Relaxed structures: amorphous Hf59Al41 oxynitride with 9% N

A learned potential made each cell by melting and quenching, and DFT then relaxed it at 0 K.

A cell of the glass, with its volume free (Al16Hf22N6O59), relaxed in r2SCAN+rVV10:
103
Lattice="10.5895 0 0 0 10.5895 0 0 0 10.5895" pbc="T T T"
O 2.177 2.027 0.015
Al 0.239 5.402 0.168
Al 0.349 1.995 0.327
Hf 7.582 9.847 0.43
O 1.647 6.268 0.618
Al 5.522 2.35 0.696
O 0.041 3.749 0.761
O 9.407 6.112 0.816
O 5.726 9.02 0.804
O 4.315 0.916 0.926
O 4.018 6.988 1.226
O 1.99 9.338 1.18
O 4.286 3.442 1.509
O 7.099 6.491 1.478
O 8.851 8.669 1.478
O 8.673 0.473 1.73
Al 3.037 2.164 1.666
Hf 10.531 9.876 1.789
O 6.707 2.734 2.006
O 0.48 1.53 2.116
Al 5.553 7.021 2.098
Hf 2.212 7.467 2.277
Hf 4.556 10.127 2.445
O 2.144 3.476 2.588
O 0.285 7.846 2.579
Hf 8.968 7.013 2.651
O 2.969 0.874 2.941
Al 7.81 1.537 2.87
Hf 0.078 3.582 2.907
Al 3.681 4.425 2.98
O 5.201 5.526 2.997
O 6.112 0.475 3.176
O 8.74 3.161 3.246
O 5.951 8.259 3.302
O 3.4 8.674 3.341
Hf 6.628 4.172 3.487
O 2.581 5.835 3.475
Al 1.435 1.052 3.786
O 0.246 10.266 3.807
O 10.546 5.398 4.048
N 7.78 5.865 4.117
O 4.577 3.534 4.279
O 8.726 8.276 4.253
O 0.687 2.567 4.506
N 8.025 0.875 4.66
Al 1.522 5.961 4.937
Al 6.281 0.145 4.989
Hf 6.748 7.51 4.958
Al 3.562 8.513 5.118
O 4.591 10.049 5.06
Hf 9.335 9.979 5.132
O 1.907 7.689 5.163
O 6.826 3.371 5.311
O 2.059 0.758 5.46
Hf 9.118 5.611 5.733
O 4.775 7.243 5.703
Al 5.048 3.105 5.901
O 7.055 9.322 5.906
O 2.401 5.056 6.239
Hf 8.189 2.167 6.278
O 5.613 1.358 6.358
Hf 1.129 2.356 6.443
O 10.1 1.167 6.529
O 0.282 6.316 6.521
N 9.441 3.834 6.638
Hf 3.611 0.422 6.654
O 7.875 6.925 6.739
O 3.398 2.577 6.8
O 2.991 9.118 6.786
Hf 1.137 8.223 7.05
N 9.84 9.144 6.973
O 5.307 4.459 7.082
Hf 4.096 6.026 7.166
O 7.952 0.548 7.619
Al 1.349 5.253 7.832
Hf 7.879 8.831 7.807
O 1.699 1.013 8.108
O 7.351 2.949 8.078
O 1.072 3.488 8.101
O 2.237 6.864 8.116
Hf 10.238 0.169 8.461
Hf 6.176 1.177 8.632
O 6.098 9.637 8.601
O 4.057 0.704 8.696
Hf 9.293 3.809 8.674
Al 6.159 4.304 8.7
O 1.127 9.233 8.816
Hf 3.134 2.748 8.895
N 5.069 6.518 8.924
O 2.952 4.792 8.954
O 10.519 5.46 9.04
O 9.81 2.063 9.447
N 5.149 2.979 9.502
O 7.678 4.958 9.469
O 8.833 9.728 9.47
Al 5.471 8.309 9.63
O 7.348 7.796 9.66
O 3.662 8.654 9.71
Hf 2.453 10.265 9.935
Hf 3.272 6.62 9.963
O 0.387 0.216 10.537
O 6.757 1.065 10.517
Al 7.866 6.353 10.517

A cell of the glass, with its volume free (Al14Hf22N6O56), relaxed in r2SCAN+rVV10:
98
Lattice="10.7971 0 0 0 10.7971 0 0 0 10.7971" pbc="T T T"
O 7.928 9.899 0.01
O 10.794 9.797 0.328
O 0.383 1.859 0.426
Al 8.904 5.399 0.354
O 2.295 4.498 0.529
Al 0.876 5.779 0.504
N 4.711 9.13 0.61
N 10.394 4.428 0.911
O 3.599 1.874 1.033
O 7.291 3.25 1.089
O 1.741 7.179 1.089
O 2.214 10.485 1.054
O 8.179 6.763 1.179
Hf 3.863 7.205 1.532
O 5.856 0.714 1.615
Hf 1.101 8.976 1.92
O 10.021 8.201 2.013
Hf 3.974 10.607 2.114
Hf 10.474 2.802 2.241
Hf 3.129 3.506 2.153
O 5.634 6.784 2.35
Al 7.328 7.082 2.637
Hf 6.806 2.245 2.662
O 3.534 5.493 2.68
O 3.108 8.646 2.703
O 8.81 1.671 2.848
N 1.525 2.883 3.092
O 5.037 3.371 3.107
O 7.741 8.608 3.349
Al 9.555 8.813 3.646
O 5.284 9.658 3.559
O 0.354 9.791 3.585
O 10.022 4.116 3.774
O 2.961 0.078 3.89
Hf 5.212 5.374 3.871
O 7.28 5.971 4.045
O 7.459 3.425 4.313
O 6.821 0.959 4.437
Al 8.886 1.122 4.619
O 10.629 1.443 4.674
Hf 3.802 9.013 4.809
Hf 6.886 9.767 4.813
O 8.953 10.148 4.791
O 9.77 7.52 4.902
O 1.971 8.223 4.993
Hf 1.297 0.057 5.091
Hf 0.816 3.292 5.077
Hf 8.712 4.84 5.074
O 1.843 4.943 5.246
N 4.376 6.883 5.225
O 5.259 4.387 5.718
Hf 6.44 2.679 5.967
Hf 2.391 6.593 6.005
O 5.376 9.419 6.201
O 8.296 1.632 6.284
O 1.745 1.85 6.279
O 10.105 3.827 6.3
O 2.912 10.224 6.409
Al 5.083 5.894 6.636
Hf 9.773 8.463 6.618
O 7.826 8.968 6.706
O 0.379 9.92 6.677
O 5.155 1.444 6.837
N 7.615 4.241 6.926
O 9.692 6.522 7.415
O 1.329 7.473 7.481
O 3.623 5.681 7.619
O 6.322 6.675 7.566
Hf 4.463 10.57 7.606
Hf 8.951 2.753 7.81
Al 1.587 1.696 8.008
Al 6.891 8.291 8.009
Al 1.434 9.294 8.089
Hf 8.072 5.697 8.318
O 10.733 2.089 8.499
Al 0.175 6.803 8.701
O 3.141 9 8.66
O 10.586 8.616 8.859
O 5.691 9.218 8.877
O 1.593 0.169 8.957
O 9.614 4.348 9.038
O 7.486 2.333 9.141
N 2.48 2.892 9.115
O 8.035 7.683 9.177
Hf 3.323 4.894 9.423
O 1.292 5.505 9.397
O 4.75 0.755 9.501
Al 4.289 8.383 9.765
Hf 0.474 3.467 9.931
O 4.944 3.649 10.029
Al 3.893 2.157 10.103
O 7.441 5.079 10.108
Al 6.741 3.463 10.248
O 4.057 6.688 10.29
O 10.177 6.591 10.379
Al 1.047 0.308 10.67
Hf 6.099 10.468 10.701
Hf 9.273 8.468 10.78

A cell of the glass, with its volume free (Al16Hf22N6O59), relaxed in r2SCAN+rVV10:
103
Lattice="10.5318 0 0 0 10.5318 0 0 0 10.5318" pbc="T T T"
Hf 2.139 4.014 0.067
O 4.103 7.05 0.12
O 9.683 4.27 0.207
Hf 4.897 9.163 0.395
O 6.586 5.573 0.547
O 1.335 5.835 0.535
Hf 7.725 3.679 0.564
Hf 4.549 1.973 0.725
Al 1.38 1.377 0.831
O 3.931 4.041 0.831
O 9.236 9.68 0.848
Hf 7.516 7.314 0.897
O 1.032 8.562 0.979
Al 8.911 0.908 1.407
O 1.048 3.098 1.561
O 2.874 1.042 1.738
O 6.249 2.73 1.692
O 5.221 0.364 2.033
Hf 10.469 5.087 1.965
O 6.084 8.093 2.013
O 0.167 0.711 2.067
O 8.392 5.197 2.102
O 3.542 8.742 2.077
Al 10.516 9.44 2.172
O 8.927 2.6 2.255
Al 1.96 7.826 2.377
O 7.98 0.276 2.778
O 0.459 6.852 2.804
O 2.961 6.501 3.1
O 9.31 8.631 3.208
Hf 4.806 7.287 3.327
Hf 3.542 10.475 3.308
Hf 6.559 1.578 3.375
Hf 0.096 2.329 3.524
O 1.449 9.324 3.497
Al 7.612 4.995 3.671
O 6.038 5.785 3.686
N 0.626 4.32 3.788
O 4.871 9.014 4.217
O 6.835 3.459 4.289
Al 10.055 7.303 4.272
Al 8.636 9.867 4.322
O 4.814 1.265 4.438
O 1.842 1.474 4.36
O 3.71 3.78 4.46
Hf 2.237 5.294 4.631
N 8.809 5.969 4.635
O 10.049 0.458 4.793
O 9.502 3.021 5.136
Al 1.265 10.36 5.062
N 7.338 0.399 5.184
Hf 5.34 4.527 5.37
Al 10.067 4.81 5.405
O 3.137 10.302 5.449
O 4.207 6.327 5.528
N 0.78 6.464 5.596
O 9.389 8.446 5.604
Hf 5.556 9.99 5.78
Hf 3.307 2.117 5.873
Al 7.991 6.927 6.007
O 6.883 8.284 6.052
Hf 8.68 1.563 6.22
O 2.073 3.982 6.325
O 6.924 5.455 6.326
O 1.164 9.532 6.609
O 4.8 3.255 6.863
O 4.571 0.831 7.105
O 7.336 2.763 7.129
O 9.508 4.649 7.142
Al 4.481 7.214 7.112
Hf 0.231 7.858 7.084
O 2.169 1.328 7.448
Al 7.774 4.405 7.396
N 5.007 8.953 7.481
O 8.691 7.113 7.719
O 2.821 7.629 7.664
Hf 3.061 9.816 7.713
O 9.901 1.489 7.794
Al 1.775 4.784 7.805
O 7.355 0.398 8.035
O 5.345 6.146 8.176
Hf 7.237 8.78 8.163
Hf 5.85 1.834 8.258
O 0.836 6.195 8.326
Al 0.98 1.87 8.61
O 9.087 9.45 8.842
O 0.887 3.658 8.854
O 3.016 5.16 9.038
O 0.848 8.552 8.98
Al 9.045 0.669 9.138
O 7.824 4.567 9.119
Hf 9.669 5.446 9.139
O 5.67 3.23 9.713
Hf 2.306 7.316 9.673
O 3.226 9.293 9.714
O 5.168 0.619 9.906
Hf 4.993 5.317 9.882
O 0.294 0.926 9.986
N 6.595 8.374 10.02
O 2.56 2.074 10.065
Al 10.112 8.723 10.166
O 8.241 1.649 10.417
O 9.346 7.064 10.432

A cell of the glass, with its volume free (Al16Hf22N6O59), relaxed in r2SCAN+rVV10:
103
Lattice="10.6484 0 0 0 10.6484 0 0 0 10.6484" pbc="T T T"
Hf 7.391 1.43 0.168
O 9.099 0.362 0.425
N 6.371 9.314 0.633
O 2.73 3.263 0.756
O 6.534 5.419 0.766
O 3.614 0.358 0.915
O 9.016 6.033 0.889
Al 3.007 5.023 1.067
Al 4.228 2.09 1.158
Hf 7.183 7.477 1.204
O 1.825 6.29 1.395
Al 2.338 8.039 1.441
O 5.924 1.162 1.482
Hf 8.137 4.427 1.901
O 0.822 8.606 2.024
Hf 5.006 9.757 2.04
Hf 10.444 6.97 2.085
O 8.785 8.339 2.108
Hf 9.844 1.021 2.249
O 8.405 2.422 2.257
O 4.104 4.831 2.385
O 5.619 7.579 2.422
O 3.386 8.678 2.716
O 4.342 2.28 2.927
O 6.524 3.85 3.029
O 9.993 4.958 2.986
O 8.092 0.251 3.111
O 0.529 2.203 3.197
O 7.632 6.086 3.164
Hf 6.543 1.863 3.334
Hf 5.556 5.715 3.428
Al 3.424 3.51 3.791
O 10.506 10.415 3.758
O 5.621 10.592 3.776
O 2.085 4.776 3.91
Hf 8.821 9.213 3.922
O 9.939 7.416 4.193
Hf 0.358 3.933 4.477
Al 3.382 8.378 4.515
O 4.333 6.82 4.569
Hf 1.277 0.841 4.792
O 8.763 3.715 4.921
O 7.267 8.438 4.918
O 2.532 9.936 4.924
O 2.55 2.399 4.974
O 4.386 4.362 4.998
Hf 8.521 5.718 5.035
O 2.062 7.278 5.229
O 6.948 1.732 5.33
Al 3.031 5.702 5.32
O 6.429 5.454 5.559
Al 0.37 7.218 5.597
Hf 6.326 10.353 5.665
O 0.052 2.306 5.808
N 4.729 8.963 5.837
O 8.681 10.567 5.912
N 10.442 5.512 5.982
Hf 8.755 2.098 6.284
O 2.126 4.563 6.446
Hf 5.923 7.412 6.462
O 4.929 0.807 6.732
Al 5.13 4.585 6.66
O 1.728 0.716 6.797
O 10.398 8.386 6.781
O 7.994 6.631 6.893
Hf 3.399 10.127 6.862
O 4.156 6.09 6.991
Hf 2.347 2.655 7.192
Al 8.893 9.316 7.162
O 7.12 9.112 7.312
O 4.345 3.23 7.476
Al 0.831 5.16 7.519
O 8.325 3.566 7.581
Al 7.852 5.239 7.947
O 2.562 8.71 7.962
O 9.591 1.51 8.287
O 6.18 4.912 8.415
O 1.497 6.546 8.365
O 5.311 7.714 8.464
Hf 4.981 1.639 8.636
N 1.037 3.659 8.623
Hf 0.674 8.505 8.739
O 9.545 9.62 8.748
Hf 3.48 7.018 8.826
O 9.363 5.377 8.893
O 4.459 10.194 8.954
N 6.815 0.761 9.068
N 2.934 1.555 9.086
Hf 9.706 3.277 9.198
Hf 6.366 9.324 9.282
Al 10.204 0.421 9.637
O 7.684 7.58 9.779
O 1.145 10.224 9.767
Al 1.79 2.642 10.031
Al 9.184 6.735 9.951
Al 2.951 10.388 9.996
Al 5.574 4.688 10.116
O 3.947 5.521 10.213
O 10.617 7.583 10.333
O 5.289 2.915 10.41
O 3.004 8.431 10.482
O 0.202 2.023 10.582
O 8.212 3.339 10.595

A cell of the glass, with its volume free (Al15Hf21N5O57), relaxed in r2SCAN+rVV10:
98
Lattice="10.5477 0 0 0 10.5477 0 0 0 10.5477" pbc="T T T"
O 0.782 0.717 0.221
O 7.423 7.204 0.163
O 2.511 3.37 0.282
Hf 3.429 7.418 0.346
O 3.791 1.152 0.476
O 8.995 0.395 0.818
N 2.593 9.209 0.772
O 5.909 10.267 0.836
O 10.006 5.322 0.921
Al 9.533 3.579 1.104
Hf 1.464 4.921 1.525
O 0.187 8.935 1.548
Al 10.504 0.111 1.647
Hf 4.262 2.896 1.629
Hf 6.206 6.47 1.648
Hf 7.279 0.885 1.691
O 8.073 3.043 1.866
Hf 4.004 10.144 1.894
N 4.815 7.82 2.036
O 2.031 6.776 2.073
O 0.305 3.297 2.245
O 5.567 4.569 2.174
O 5.912 2.076 2.621
O 3.106 4.293 2.563
Al 1.523 8.404 2.612
O 3.489 1.48 2.982
N 0.008 0.771 3.301
O 7.413 6.01 3.25
O 7.937 10.255 3.336
Hf 7.05 3.983 3.42
O 2.96 9.102 3.429
O 5.267 10.143 3.622
Al 4.389 8.09 3.868
O 1.116 5.051 4.037
Al 2.859 5.181 4.033
Hf 0.022 2.507 4.245
O 0.632 8.462 4.239
Hf 4.875 1.398 4.462
O 8.687 3.221 4.532
Hf 9.744 9.944 4.543
O 3.743 6.569 4.633
Al 6.754 9.658 4.592
O 5.987 8.057 4.708
O 6.132 2.938 4.917
O 9.303 6.165 5.24
O 3.4 4.139 5.37
Hf 7.547 6.84 5.408
Al 0.312 5.594 5.513
O 6.296 5.318 5.612
O 8.202 8.916 5.597
O 6.462 0.51 5.651
O 9.355 1.054 5.756
O 1.223 1.647 5.772
Al 1.486 8.468 5.852
O 3.786 1.565 6.124
Hf 7.671 2.168 6.075
O 3.067 8.972 6.292
O 0.419 4.05 6.391
Hf 4.534 5.627 6.375
O 1.177 6.811 6.498
O 0.169 9.573 6.484
Hf 2.324 3.037 6.712
Al 0.449 0.71 7.232
O 4.895 7.318 7.387
O 7.762 7.129 7.544
Al 4.679 1.349 7.599
O 6.185 2.203 7.601
O 8.525 3.19 7.635
O 2.784 5.048 7.757
Hf 8.827 8.991 7.756
Al 3.765 8.705 7.881
Al 10.171 3.708 8.138
O 0.921 2.447 8.246
O 5.433 4.858 8.172
Al 1.525 6.358 8.247
O 1.756 0.079 8.439
O 9.589 0.386 8.386
O 3.544 2.558 8.396
O 4.622 10.353 8.394
O 0.024 5.371 8.685
O 7.279 9.508 8.782
Hf 6.25 6.752 8.919
N 2.411 7.867 8.915
Hf 6.879 3.334 9.111
N 10.01 8.098 9.171
O 7.7 5.138 9.429
Hf 3.792 4.488 9.495
O 5.013 8.277 9.688
Al 5.835 9.842 9.655
Al 9.064 1.253 9.817
Hf 2.267 1.559 9.813
Hf 1.096 9.207 9.824
O 9.61 2.97 9.989
Hf 9.217 6.402 9.95
O 7.319 1.608 10.071
O 2.296 5.712 10.309
O 5.24 3.303 10.364
O 4.952 5.919 10.474
